Relaxed surfaces of NaLiMn2Fe4P6O24 (P1)

Miller indices refer to the conventional cell with roughly a = 6.5 Å, b = 8.7 Å, c = 8.8 Å, alpha = 92.7°, beta = 106.7°, gamma = 106.3°. A slab's termination, or an adsorbate's site, needn't be the most stable one. Unless it was free, the lattice is the bulk crystal's, which may come from another functional.

A (011) slab with O2H added as an adsorbate (16 Fe, 1 H, 4 Li, 8 Mn, 4 Na, 98 O and 24 P atoms, net moment 1 μB), relaxed in r2SCAN+U with the first 52 atoms held:
155
Lattice="12.7924 0 0 -6.2404 12.4508 0 0 0 25.555" pbc="T T F"
O 4.824 0.992 6.181
O 11.233 1 6.188
O -3.939 10.975 6.542
O 2.499 10.971 6.545
O 4.862 4.175 6.649
O -1.534 4.188 6.653
O 3.16 6.215 6.841
O 9.552 6.223 6.837
O -0.096 6.266 6.779
O 6.299 6.255 6.772
O 1.73 8.277 6.778
O 8.114 8.282 6.782
O 0.945 3.928 7.071
O 7.343 3.923 7.069
O -2.183 8.589 7.066
O 4.225 8.574 7.066
Fe 3.047 4.342 7.238
Fe 9.444 4.347 7.238
Fe -0.117 8.135 7.281
Fe 6.268 8.121 7.28
P -0.34 4.87 7.36
P 6.054 4.86 7.355
P -3.433 7.637 7.4
P 2.971 7.631 7.401
O 0.045 10.298 7.367
O 6.403 10.309 7.381
P 4.303 1.304 7.516
P 10.706 1.313 7.52
O 2.968 2.212 7.514
O 9.368 2.216 7.513
P -5.069 11.104 7.585
P 1.359 11.098 7.58
O 0.836 0.134 7.828
O 7.253 0.128 7.808
Fe -2.449 10.596 7.838
Fe 3.989 10.604 7.839
Fe 0.904 2.006 7.862
Fe 7.303 1.999 7.862
O 3.953 0.04 8.397
O 10.362 0.05 8.405
O -1.029 2.097 8.41
O 5.366 2.08 8.408
O 5.832 4.929 8.85
O -4.258 10.575 8.826
O 2.16 10.578 8.829
O -0.563 4.935 8.854
O -3.553 7.574 8.909
O 2.847 7.572 8.91
O 2.965 4.416 9.163
O 9.361 4.416 9.163
O -0.279 7.946 9.165
O 6.117 7.946 9.165
O 1.181 2.668 9.708
O 7.581 2.66 9.709
O -1.899 9.874 9.654
O 4.497 9.872 9.659
Na -2.231 6.196 10.109
Na 4.159 6.205 10.091
Mn -0.84 3.332 10.237
Mn 5.54 3.31 10.208
P -0.822 8.928 10.225
P 5.567 8.916 10.23
Li 3.502 0.307 10.25
Li 9.997 0.343 10.268
P 2.369 3.512 10.266
P 8.762 3.512 10.264
Mn -4.034 9.021 10.309
Mn 2.371 9.048 10.303
O 3.466 2.498 10.725
O 9.862 2.514 10.747
O 0.337 9.733 10.833
O 6.74 9.719 10.815
O -1.494 8.03 11.287
O 4.897 8.031 11.297
O 1.884 4.405 11.393
O 8.267 4.409 11.385
O 5.258 4.889 11.536
O 2.183 7.324 11.537
O -1.083 4.911 11.605
O 8.611 7.28 11.56
O -3.898 10.319 12.136
O 2.474 10.354 12.143
O -0.838 2.001 12.212
O 5.558 2.012 12.241
O -2.57 12.406 12.21
O 3.819 12.426 12.223
O -5.696 12.384 12.359
O 0.68 12.432 12.635
O 1.596 2.188 12.708
O 4.914 10.223 12.746
Fe 0.553 10.535 12.736
Fe 6.946 10.513 12.683
Fe 3.632 1.85 12.768
Fe 10.046 1.858 12.791
O 7.997 2.224 12.784
O -1.473 10.21 12.756
P -2.778 11.051 12.925
P 3.615 11.064 12.932
P 0.335 1.314 12.973
P 5.021 4.847 13.019
P 1.872 7.479 12.986
P 8.257 7.465 12.999
P 6.706 1.413 13.094
P -1.333 4.858 13.088
Fe -1.443 8.14 13.216
O 0.588 8.344 13.226
O 6.98 8.335 13.166
O 3.78 3.959 13.329
Fe 8.196 4.274 13.349
Fe 4.979 8.116 13.255
O 10.179 4.011 13.355
Fe 1.78 4.253 13.371
O 4.87 6.235 13.641
O -1.43 6.259 13.72
O -3.358 8.196 13.733
O 3.036 8.208 13.73
O 6.221 4.179 13.755
O 1.61 6.172 13.767
O 8.015 6.172 13.808
O -0.182 4.147 13.857
O -3.106 11.129 14.4
O 3.283 11.14 14.403
O 0.047 1.242 14.466
O 3.388 1.526 14.577
O 6.369 1.519 14.597
O 9.863 1.576 14.612
O 6.968 10.537 14.606
O 0.496 10.617 14.66
Li 0.359 7.07 15.144
O 1.94 3.53 15.231
O 8.323 3.527 15.248
O -1.202 8.759 15.246
O 5.177 8.792 15.227
Mn -3.348 9.364 15.439
Li 7.012 6.668 15.54
Mn 3.062 9.387 15.453
Mn -0.215 2.928 15.608
Mn 6.186 3.241 15.6
P 2.988 2.439 15.777
P 9.395 2.452 15.817
P 6.442 9.601 15.754
P 0.005 9.66 15.795
O 7.592 8.554 15.981
O 1.188 8.656 16.024
Na -5.259 12.311 16.111
O 4.314 3.089 16.233
O 10.668 3.172 16.302
Na 0.871 12.446 16.273
O 6.364 4.93 16.407
O 2.205 1.674 16.801
O 8.623 1.656 16.82
O 6.137 10.451 16.932
O -0.389 10.477 16.969
H 7.875 4.34 17.382
O 6.936 4.461 17.62

A (011) slab with O2H added as an adsorbate (16 Fe, 1 H, 4 Li, 8 Mn, 4 Na, 98 O and 24 P atoms, net moment 1 μB), relaxed in r2SCAN+U with the first 52 atoms held:
155
Lattice="12.7924 0 0 -6.2404 12.4508 0 0 0 25.555" pbc="T T F"
O 4.824 0.992 6.181
O 11.233 1 6.188
O -3.939 10.975 6.542
O 2.499 10.971 6.545
O 4.862 4.175 6.649
O -1.534 4.188 6.653
O 3.16 6.215 6.841
O 9.552 6.223 6.837
O -0.096 6.266 6.779
O 6.299 6.255 6.772
O 1.73 8.277 6.778
O 8.114 8.282 6.782
O 0.945 3.928 7.071
O 7.343 3.923 7.069
O -2.183 8.589 7.066
O 4.225 8.574 7.066
Fe 3.047 4.342 7.238
Fe 9.444 4.347 7.238
Fe -0.117 8.135 7.281
Fe 6.268 8.121 7.28
P -0.34 4.87 7.36
P 6.054 4.86 7.355
P -3.433 7.637 7.4
P 2.971 7.631 7.401
O 0.045 10.298 7.367
O 6.403 10.309 7.381
P 4.303 1.304 7.516
P 10.706 1.313 7.52
O 2.968 2.212 7.514
O 9.368 2.216 7.513
P -5.069 11.104 7.585
P 1.359 11.098 7.58
O 0.836 0.134 7.828
O 7.253 0.128 7.808
Fe -2.449 10.596 7.838
Fe 3.989 10.604 7.839
Fe 0.904 2.006 7.862
Fe 7.303 1.999 7.862
O 3.953 0.04 8.397
O 10.362 0.05 8.405
O -1.029 2.097 8.41
O 5.366 2.08 8.408
O 5.832 4.929 8.85
O -4.258 10.575 8.826
O 2.16 10.578 8.829
O -0.563 4.935 8.854
O -3.553 7.574 8.909
O 2.847 7.572 8.91
O 2.965 4.416 9.163
O 9.361 4.416 9.163
O -0.279 7.946 9.165
O 6.117 7.946 9.165
O 1.179 2.668 9.708
O 7.587 2.654 9.71
O -1.9 9.875 9.653
O 4.499 9.875 9.655
Na -2.236 6.196 10.114
Na 4.166 6.208 10.09
Mn -0.838 3.336 10.238
Mn 5.54 3.304 10.201
P -0.824 8.927 10.224
P 5.567 8.918 10.23
Li 3.496 0.298 10.253
Li 9.987 0.331 10.266
P 2.367 3.512 10.266
P 8.766 3.51 10.262
Mn -4.037 9.019 10.313
Mn 2.374 9.046 10.305
O 3.462 2.496 10.727
O 9.871 2.52 10.749
O 0.335 9.73 10.834
O 6.74 9.723 10.814
O -1.5 8.031 11.287
O 4.893 8.039 11.297
O 1.875 4.401 11.394
O 8.268 4.415 11.376
O 5.259 4.875 11.523
O 2.182 7.322 11.54
O -1.081 4.911 11.611
O 8.6 7.284 11.569
O -3.9 10.324 12.143
O 2.475 10.353 12.138
O -0.833 2.006 12.24
O 5.565 2.008 12.227
O -2.573 12.412 12.224
O 3.816 12.431 12.221
O -5.692 12.389 12.377
O 0.685 12.424 12.603
O 1.606 2.189 12.734
O 4.912 10.231 12.748
Fe 0.554 10.529 12.731
Fe 6.943 10.513 12.689
Fe 3.645 1.859 12.767
Fe 10.043 1.86 12.794
O 8.004 2.22 12.76
O -1.477 10.212 12.76
P -2.781 11.054 12.935
P 3.612 11.067 12.929
P 0.342 1.316 12.993
P 5.02 4.846 13.007
P 1.87 7.478 12.988
P 8.243 7.467 13.008
P 6.717 1.403 13.069
P -1.337 4.864 13.093
Fe -1.455 8.147 13.215
O 0.582 8.339 13.226
O 6.972 8.345 13.169
O 3.775 3.958 13.315
Fe 8.184 4.294 13.327
Fe 4.975 8.12 13.261
O 10.174 4.021 13.361
Fe 1.78 4.251 13.377
O 4.844 6.239 13.602
O 6.216 4.185 13.749
O -1.429 6.265 13.725
O -3.367 8.195 13.74
O 3.029 8.213 13.733
O 1.609 6.17 13.769
O 7.998 6.174 13.812
O -0.186 4.153 13.869
O -3.108 11.13 14.411
O 3.271 11.148 14.398
O 0.065 1.246 14.491
O 6.394 1.499 14.575
O 3.452 1.556 14.593
O 9.861 1.586 14.619
O 6.975 10.546 14.609
O 0.489 10.614 14.656
Li 0.333 7.076 15.128
O 8.3 3.522 15.214
O -1.208 8.757 15.243
O 5.162 8.823 15.225
O 1.959 3.531 15.253
Mn -3.366 9.352 15.447
Mn 3.057 9.394 15.454
Mn -0.286 2.932 15.59
Mn 6.307 3.203 15.603
Li 6.943 6.613 15.684
P 3.038 2.471 15.781
P 9.363 2.454 15.822
P 6.435 9.618 15.76
P -0.002 9.657 15.791
O 7.572 8.559 15.991
O 1.181 8.655 16.021
Na -5.155 12.323 16.096
O 4.367 3.195 16.193
O 10.625 3.17 16.327
Na 0.851 12.421 16.26
O 6.505 4.79 16.614
O 5.326 5.595 16.64
H 4.622 4.911 16.734
O 2.339 1.687 16.844
O 8.548 1.66 16.791
O 6.138 10.477 16.933
O -0.396 10.476 16.964

A (011) slab with OH added as an adsorbate (16 Fe, 1 H, 4 Li, 8 Mn, 4 Na, 97 O and 24 P atoms, net moment 0.5 μB), relaxed in r2SCAN+U with the first 40 atoms held:
154
Lattice="12.7924 0 0 -6.2404 12.4508 0 0 0 25.555" pbc="T T F"
O 5.757 10.546 6.193
O -0.611 10.551 6.181
O 2.193 1.832 6.288
O 8.587 1.833 6.289
O 4.329 3.245 6.821
O 10.724 3.244 6.818
O 7.653 8.906 6.941
O 1.261 8.9 6.951
P 3.023 2.593 7.29
P 9.418 2.593 7.291
P 0.011 9.795 7.289
P 6.401 9.793 7.291
Mn -0.134 2.915 7.427
Mn 6.265 2.915 7.426
Na 1.58 0.017 7.46
Na 7.972 0.012 7.452
Mn -3.186 9.506 7.501
Mn 3.217 9.508 7.499
Li 0.558 7.212 7.705
Li 6.932 7.218 7.713
O 5.298 8.742 7.838
O -1.105 8.755 7.834
O 1.957 3.646 7.868
O 8.354 3.648 7.868
O 3.432 1.629 8.468
O 9.83 1.63 8.467
O 0.495 10.71 8.455
O 6.89 10.709 8.453
O 0.076 1.276 8.655
O 6.472 1.276 8.655
O -3.109 11.204 8.712
O 3.29 11.205 8.712
O -0.185 4.176 9.209
O 6.212 4.176 9.209
O 1.658 6.219 9.218
O 8.054 6.219 9.218
O -3.365 8.297 9.174
O 3.031 8.297 9.174
O -1.54 6.258 9.372
O 4.856 6.258 9.372
O 3.787 3.984 9.748
Fe 1.777 4.309 9.733
Fe 8.165 4.318 9.705
O 10.179 3.987 9.753
Fe -1.428 8.138 9.8
Fe 4.978 8.131 9.803
O 0.605 8.382 9.792
O 7.012 8.376 9.804
P -1.346 4.857 9.98
P 5.049 4.858 9.989
P 8.314 7.539 9.979
P 1.908 7.551 9.972
P 0.364 1.363 10.144
P 6.761 1.359 10.143
P -2.749 11.09 10.178
P 3.647 11.082 10.18
Fe 3.668 1.908 10.305
Fe 10.066 1.904 10.297
O -1.459 10.232 10.304
O 4.936 10.228 10.306
O 1.626 2.236 10.374
O 8.031 2.221 10.37
Fe 0.559 10.574 10.372
Fe 6.969 10.573 10.373
O -5.654 12.429 10.75
O 0.745 12.423 10.75
O -0.81 2.039 10.908
O 5.591 2.033 10.907
O -3.876 10.35 10.94
O -2.527 12.446 10.874
O 3.853 12.443 10.873
O 2.519 10.337 10.955
O 2.278 7.449 11.428
O 8.706 7.384 11.413
O -1.057 4.912 11.462
O 5.329 4.916 11.471
O 8.264 4.442 11.657
O 1.93 4.465 11.689
O 4.962 8.03 11.752
O -1.429 8.053 11.756
O 6.78 9.748 12.186
O 0.37 9.774 12.209
O 3.489 2.517 12.298
O 9.87 2.529 12.296
Mn -4.007 9.055 12.732
Mn 2.366 9.062 12.738
Li 3.668 0.399 12.814
Li 9.918 0.386 12.787
Mn 5.512 3.344 12.845
Mn -0.833 3.353 12.817
P 2.409 3.547 12.817
P 8.752 3.519 12.76
P -0.802 8.975 12.822
P 5.609 8.96 12.799
Na -2.285 6.213 12.869
Na 4.212 6.173 13.03
O 1.2 2.681 13.306
O 7.587 2.655 13.316
O 4.544 9.923 13.347
O -1.887 9.914 13.379
O 9.368 4.42 13.843
O 3.035 4.353 13.936
O 6.193 8.049 13.888
O -0.2 8.067 13.9
O -0.638 4.94 14.113
O 5.939 4.903 14.144
O -3.487 7.632 14.119
O 2.898 7.711 14.066
O -4.278 10.534 14.22
O 2.209 10.507 14.155
O 5.392 2.053 14.54
O 10.397 0.065 14.594
O -1.019 2.127 14.551
O -2.209 12.44 14.671
O 7.321 0.087 15.118
O 0.828 0.152 15.109
Fe 0.97 2.039 15.162
Fe 7.331 1.963 15.17
Fe -2.484 10.599 15.247
Fe 4.125 10.646 15.218
P -5.091 11.145 15.427
P 1.431 11.068 15.409
P 4.357 1.3 15.497
P 10.739 1.341 15.46
O 3.009 2.124 15.515
O 9.39 2.204 15.501
P -0.367 4.857 15.614
P -3.399 7.674 15.636
P 3.052 7.687 15.6
P 6.141 4.849 15.65
O 0.135 10.28 15.702
O 6.376 10.364 15.67
Fe 9.433 4.368 15.763
Fe 6.308 8.131 15.777
Fe -0.06 8.159 15.787
O 0.869 3.907 15.853
O 7.436 3.918 15.935
O 4.289 8.647 15.944
O 3.366 6.283 16.032
O -2.153 8.625 15.994
Fe 3.08 4.316 16.126
O -0.096 6.267 16.161
O 6.405 6.264 16.19
O 9.565 6.26 16.179
O 8.149 8.337 16.242
O -1.565 4.211 16.344
O 1.799 8.259 16.259
O 5.01 4.156 16.383
O 2.587 10.992 16.43
O -3.977 11.04 16.492
O 11.316 1.031 16.775
O 5.008 1.058 16.796
O 2.655 3.971 17.864
H 3.41 3.768 18.428

A (011) slab with OH added as an adsorbate (16 Fe, 1 H, 4 Li, 8 Mn, 4 Na, 97 O and 24 P atoms, net moment 1 μB), relaxed in r2SCAN+U with the first 40 atoms held:
154
Lattice="12.7924 0 0 -6.2404 12.4508 0 0 0 25.555" pbc="T T F"
O 5.757 10.546 6.193
O -0.611 10.551 6.181
O 2.193 1.832 6.288
O 8.587 1.833 6.289
O 4.329 3.245 6.821
O 10.724 3.244 6.818
O 7.653 8.906 6.941
O 1.261 8.9 6.951
P 3.023 2.593 7.29
P 9.418 2.593 7.291
P 0.011 9.795 7.289
P 6.401 9.793 7.291
Mn -0.134 2.915 7.427
Mn 6.265 2.915 7.426
Na 1.58 0.017 7.46
Na 7.972 0.012 7.452
Mn -3.186 9.506 7.501
Mn 3.217 9.508 7.499
Li 0.558 7.212 7.705
Li 6.932 7.218 7.713
O 5.298 8.742 7.838
O -1.105 8.755 7.834
O 1.957 3.646 7.868
O 8.354 3.648 7.868
O 3.432 1.629 8.468
O 9.83 1.63 8.467
O 0.495 10.71 8.455
O 6.89 10.709 8.453
O 0.076 1.276 8.655
O 6.472 1.276 8.655
O -3.109 11.204 8.712
O 3.29 11.205 8.712
O -0.185 4.176 9.209
O 6.212 4.176 9.209
O 1.658 6.219 9.218
O 8.054 6.219 9.218
O -3.365 8.297 9.174
O 3.031 8.297 9.174
O -1.54 6.258 9.372
O 4.856 6.258 9.372
O 3.792 3.979 9.734
Fe 1.799 4.32 9.733
Fe 8.151 4.321 9.701
O 10.165 4.004 9.752
Fe 4.971 8.129 9.813
Fe -1.419 8.159 9.801
O 0.613 8.382 9.804
O 7.012 8.37 9.82
P -1.355 4.85 9.947
P 5.048 4.859 9.992
P 1.916 7.54 9.982
P 8.316 7.536 9.977
P 0.361 1.38 10.148
P 6.757 1.36 10.143
P -2.754 11.092 10.179
P 3.653 11.079 10.174
Fe 3.671 1.905 10.306
Fe 10.032 1.863 10.331
O -1.464 10.233 10.3
O 4.941 10.222 10.297
O 1.627 2.244 10.367
O 8.028 2.224 10.377
Fe 0.573 10.577 10.373
Fe 6.969 10.583 10.372
O 0.75 12.427 10.749
O -5.682 12.446 10.762
O 5.589 2.036 10.899
O -0.807 2.088 10.918
O -3.884 10.352 10.937
O -2.548 12.447 10.879
O 3.874 12.423 10.899
O 2.528 10.351 10.958
O 2.291 7.389 11.419
O 8.725 7.366 11.406
O -1.036 4.895 11.452
O 5.308 4.92 11.472
O 1.95 4.471 11.682
O 8.159 4.498 11.652
O -1.411 8.054 11.757
O 4.938 8.064 11.781
O 9.891 2.727 12.213
O 0.348 9.824 12.2
O 6.783 9.754 12.184
O 3.466 2.491 12.296
Mn -0.888 3.423 12.704
P 8.713 3.592 12.739
Mn -4.006 9.024 12.722
Li 3.361 0.422 12.819
Mn 5.485 3.305 12.845
P 2.399 3.537 12.818
Na -2.367 6.245 12.796
P -0.801 9 12.815
Mn 2.32 9.035 12.779
P 5.614 8.982 12.815
Na 4.128 6.172 12.963
Li 3.578 11.924 12.97
O 7.618 2.646 13.307
O 1.176 2.708 13.285
O -1.908 9.894 13.386
O 4.583 9.988 13.385
O 9.292 4.5 13.841
O 3.059 4.339 13.925
O -0.145 8.116 13.883
O 6.199 8.082 13.91
O -0.649 4.878 13.957
O -1.071 2.15 14.087
O -3.478 7.607 14.15
O 2.975 7.69 14.149
O 2.258 10.721 14.114
O 5.941 4.869 14.168
O -4.3 10.411 14.244
O 5.401 1.991 14.623
O -2.25 12.405 14.605
O 10.535 0.055 14.727
O 0.863 0.111 14.81
Fe 7.309 1.976 15.149
P 10.876 1.474 15.245
Fe 0.853 1.989 15.181
Fe -2.537 10.599 15.246
Fe 4.279 10.584 15.326
O 7.419 0.144 15.397
P -5.116 11.165 15.357
P 4.286 1.23 15.504
O 2.962 2.087 15.452
O 9.541 2.232 15.512
P -0.349 4.858 15.49
P 1.55 11.104 15.454
O 0.868 3.93 15.744
Fe 9.416 4.423 15.749
P 6.14 4.795 15.666
P 3.107 7.62 15.663
P -3.388 7.692 15.662
O 0.274 10.275 15.714
O 6.339 10.432 15.691
Fe 6.324 8.036 15.799
Fe 0.023 8.219 15.765
O 7.453 3.865 15.945
O -0.097 6.285 15.955
O 4.363 8.578 16.029
O -2.154 8.661 16.005
Fe 3.083 4.256 16.107
O 3.4 6.223 16.133
O -1.555 4.241 16.21
O 6.446 6.197 16.23
O 9.57 6.286 16.243
O 11.924 1.495 16.342
O 1.851 8.206 16.324
O 8.145 8.349 16.262
O 5.024 4.1 16.413
O 2.721 10.899 16.453
O -4.041 11.148 16.458
O 4.814 0.907 16.834
O 2.601 3.84 17.808
H 3.334 3.619 18.391

A (011) slab with OH added as an adsorbate (16 Fe, 1 H, 4 Li, 8 Mn, 4 Na, 97 O and 24 P atoms, net moment 1 μB), relaxed in r2SCAN+U with the first 40 atoms held:
154
Lattice="12.7924 0 0 -6.2404 12.4508 0 0 0 25.555" pbc="T T F"
O 5.757 10.546 6.193
O -0.611 10.551 6.181
O 2.193 1.832 6.288
O 8.587 1.833 6.289
O 4.329 3.245 6.821
O 10.724 3.244 6.818
O 7.653 8.906 6.941
O 1.261 8.9 6.951
P 3.023 2.593 7.29
P 9.418 2.593 7.291
P 0.011 9.795 7.289
P 6.401 9.793 7.291
Mn -0.134 2.915 7.427
Mn 6.265 2.915 7.426
Na 1.58 0.017 7.46
Na 7.972 0.012 7.452
Mn -3.186 9.506 7.501
Mn 3.217 9.508 7.499
Li 0.558 7.212 7.705
Li 6.932 7.218 7.713
O 5.298 8.742 7.838
O -1.105 8.755 7.834
O 1.957 3.646 7.868
O 8.354 3.648 7.868
O 3.432 1.629 8.468
O 9.83 1.63 8.467
O 0.495 10.71 8.455
O 6.89 10.709 8.453
O 0.076 1.276 8.655
O 6.472 1.276 8.655
O -3.109 11.204 8.712
O 3.29 11.205 8.712
O -0.185 4.176 9.209
O 6.212 4.176 9.209
O 1.658 6.219 9.218
O 8.054 6.219 9.218
O -3.365 8.297 9.174
O 3.031 8.297 9.174
O -1.54 6.258 9.372
O 4.856 6.258 9.372
O 3.795 3.978 9.732
Fe 1.802 4.323 9.729
Fe 8.15 4.32 9.702
O 10.165 4.004 9.752
Fe 4.968 8.131 9.819
Fe -1.418 8.158 9.799
O 0.611 8.377 9.796
O 7.009 8.372 9.825
P -1.355 4.85 9.946
P 5.049 4.86 9.994
P 1.915 7.541 9.983
P 8.315 7.536 9.977
P 0.365 1.381 10.147
P 6.761 1.357 10.143
P -2.756 11.09 10.179
P 3.652 11.081 10.174
Fe 3.678 1.905 10.305
Fe 10.035 1.863 10.329
O -1.47 10.227 10.3
O 4.942 10.225 10.299
O 1.629 2.245 10.368
O 8.031 2.224 10.376
Fe 0.57 10.576 10.37
Fe 6.966 10.583 10.376
O 0.754 12.425 10.747
O -5.678 12.447 10.761
O 5.594 2.034 10.902
O -0.804 2.09 10.917
O -3.887 10.353 10.938
O -2.546 12.446 10.877
O 3.868 12.427 10.899
O 2.53 10.35 10.953
O 2.292 7.399 11.42
O 8.718 7.362 11.407
O -1.034 4.889 11.451
O 5.307 4.921 11.475
O 1.966 4.479 11.678
O 8.161 4.491 11.656
O -1.423 8.03 11.754
O 4.936 8.078 11.797
O 9.901 2.726 12.213
O 0.338 9.793 12.165
O 6.776 9.768 12.202
O 3.481 2.495 12.293
Mn -0.876 3.413 12.692
P 8.72 3.586 12.741
Mn -3.992 9.02 12.724
Li 3.393 0.425 12.81
P 2.412 3.541 12.809
Na -2.374 6.229 12.791
P -0.794 8.974 12.804
P 5.621 8.98 12.835
Mn 2.314 9.067 12.782
Mn 5.498 3.304 12.854
Na 4.092 6.185 12.952
Li 3.464 11.946 12.969
O 7.631 2.631 13.308
O 1.186 2.715 13.273
O -1.892 9.872 13.387
O 4.586 9.978 13.435
O 9.294 4.493 13.845
O 3.07 4.342 13.919
O -0.646 4.868 13.949
O -0.123 8.092 13.865
O 6.218 8.078 13.922
O 2.1 10.876 13.929
O -1.046 2.14 14.075
O 5.964 4.856 14.183
O -3.469 7.596 14.153
O 2.993 7.746 14.169
O -4.268 10.401 14.259
O 5.427 1.978 14.644
O -2.226 12.399 14.574
O 10.561 0.042 14.71
O 0.911 0.115 14.811
P 10.902 1.462 15.229
Fe 0.88 1.995 15.17
Fe 7.344 1.96 15.151
Fe -2.482 10.592 15.241
Fe 4.425 10.588 15.34
O 2.983 2.084 15.431
P 1.56 11.113 15.352
P -5.057 11.176 15.368
O 7.445 0.153 15.51
P 4.297 1.21 15.497
O 9.566 2.219 15.489
P -0.337 4.853 15.48
O 0.881 3.925 15.732
P 6.167 4.767 15.679
P 3.144 7.625 15.679
P -3.364 7.685 15.664
Fe 0.07 8.214 15.748
O 0.304 10.255 15.66
O 6.394 10.457 15.728
Fe 9.435 4.418 15.752
Fe 6.355 7.982 15.811
O -0.082 6.279 15.942
O 7.48 3.841 15.958
O -2.13 8.651 16.001
Fe 3.112 4.249 16.092
O 3.441 6.211 16.096
O 4.421 8.551 16.06
O -1.537 4.231 16.208
O 9.594 6.277 16.245
O 11.944 1.478 16.33
O 6.485 6.16 16.255
O 8.166 8.337 16.269
O 2.771 10.799 16.279
O 5.046 4.076 16.422
O 1.884 8.176 16.365
O -3.982 11.156 16.464
O 4.78 0.85 16.835
O 2.605 3.825 17.786
H 3.328 3.55 18.359

A (011) slab (16 Fe, 4 Li, 8 Mn, 4 Na, 96 O and 24 P atoms), relaxed in r2SCAN+U with the first 40 atoms held:
152
Lattice="12.7924 0 0 -6.2404 12.4508 0 0 0 25.555" pbc="T T F"
O 5.757 10.546 6.193
O -0.611 10.551 6.181
O 2.193 1.832 6.288
O 8.587 1.833 6.289
O 4.329 3.245 6.821
O 10.724 3.244 6.818
O 7.653 8.906 6.941
O 1.261 8.9 6.951
P 3.023 2.593 7.29
P 9.418 2.593 7.291
P 0.011 9.795 7.289
P 6.401 9.793 7.291
Mn -0.134 2.915 7.427
Mn 6.265 2.915 7.426
Na 1.58 0.017 7.46
Na 7.972 0.012 7.452
Mn -3.186 9.506 7.501
Mn 3.217 9.508 7.499
Li 0.558 7.212 7.705
Li 6.932 7.218 7.713
O 5.298 8.742 7.838
O -1.105 8.755 7.834
O 1.957 3.646 7.868
O 8.354 3.648 7.868
O 3.432 1.629 8.468
O 9.83 1.63 8.467
O 0.495 10.71 8.455
O 6.89 10.709 8.453
O 0.076 1.276 8.655
O 6.472 1.276 8.655
O -3.109 11.204 8.712
O 3.29 11.205 8.712
O -0.185 4.176 9.209
O 6.212 4.176 9.209
O 1.658 6.219 9.218
O 8.054 6.219 9.218
O -3.365 8.297 9.174
O 3.031 8.297 9.174
O -1.54 6.258 9.372
O 4.856 6.258 9.372
Fe 1.773 4.312 9.724
Fe 8.172 4.315 9.716
O 3.78 3.984 9.761
O 10.175 3.998 9.765
Fe -1.421 8.135 9.814
Fe 4.969 8.134 9.817
O 0.615 8.379 9.828
O 7.013 8.373 9.83
P -1.349 4.864 9.979
P 5.05 4.858 9.988
P 1.92 7.537 9.986
P 8.321 7.533 9.984
P 0.364 1.346 10.14
P 6.763 1.353 10.142
P -2.742 11.086 10.178
P 3.657 11.07 10.174
Fe 3.671 1.895 10.302
Fe 10.055 1.869 10.334
O -1.452 10.231 10.303
O 4.945 10.207 10.292
O 1.636 2.204 10.378
O 8.027 2.22 10.376
Fe 6.989 10.549 10.365
Fe 0.577 10.564 10.377
O 0.744 12.418 10.743
O -5.674 12.409 10.753
O -0.804 2.031 10.892
O 5.591 2.029 10.906
O -3.867 10.343 10.944
O 2.529 10.337 10.946
O -2.53 12.442 10.881
O 3.918 12.404 10.904
O -1.04 4.968 11.448
O 2.311 7.378 11.42
O 8.724 7.369 11.413
O 5.326 4.923 11.467
O 1.87 4.388 11.705
O 8.19 4.46 11.691
O -1.428 8.09 11.795
O 4.935 8.1 11.801
O 9.895 2.641 12.233
O 0.373 9.817 12.245
O 6.789 9.78 12.215
O 3.483 2.477 12.326
Mn -0.747 3.378 12.717
Mn -3.975 9.03 12.741
Li 3.565 0.412 12.849
Mn 5.586 3.31 12.804
P 2.376 3.471 12.815
P 8.769 3.546 12.762
Mn 2.363 9.049 12.774
P 5.611 9.015 12.838
Na -2.171 6.221 12.938
Na 4.19 6.202 12.923
P -0.791 9.013 12.855
Li 4.347 12.08 12.911
O 1.221 2.647 13.419
O 7.64 2.647 13.365
O -1.874 9.942 13.435
O 4.585 10.036 13.404
O 3.048 4.377 13.872
O 9.377 4.433 13.874
O -0.181 8.106 13.938
O 6.17 8.098 13.934
O -0.48 4.968 14.137
O 5.904 4.886 14.173
O -3.462 7.597 14.161
O 2.965 7.623 14.15
O 11.696 2.048 14.279
O -4.269 10.436 14.302
O 2.245 10.504 14.354
O 5.406 2.04 14.639
O 3.956 0.034 14.722
O 4.263 12.432 14.903
O 0.858 0.081 15.058
Fe 7.324 1.966 15.186
O 7.36 0.103 15.315
Fe 0.704 1.958 15.317
Fe -2.479 10.615 15.296
P 10.841 1.408 15.42
Fe 4.058 10.529 15.412
P -5.082 11.093 15.478
P 4.342 1.304 15.585
O 3.029 2.211 15.631
O 9.499 2.188 15.648
P -0.285 4.902 15.635
P 1.441 11.075 15.58
P 6.113 4.828 15.671
P 3.032 7.598 15.666
P -3.379 7.655 15.674
Fe 3.086 4.265 15.786
Fe 9.471 4.376 15.779
Fe 6.325 8.108 15.818
Fe -0.059 8.186 15.828
O 0.128 10.295 15.824
O 6.388 10.32 15.777
O 0.965 3.944 15.962
O 7.403 3.891 15.972
O -2.147 8.617 16.039
O 4.288 8.538 16.061
O 3.213 6.172 16.174
O 6.371 6.231 16.238
O 9.591 6.241 16.236
O -0.071 6.296 16.237
O -1.498 4.211 16.3
O 1.802 8.246 16.302
O 8.161 8.294 16.291
O 4.924 4.16 16.382
O 11.849 1.448 16.559
O -3.975 11.045 16.553
O 2.566 10.957 16.641
O 4.942 0.988 16.888
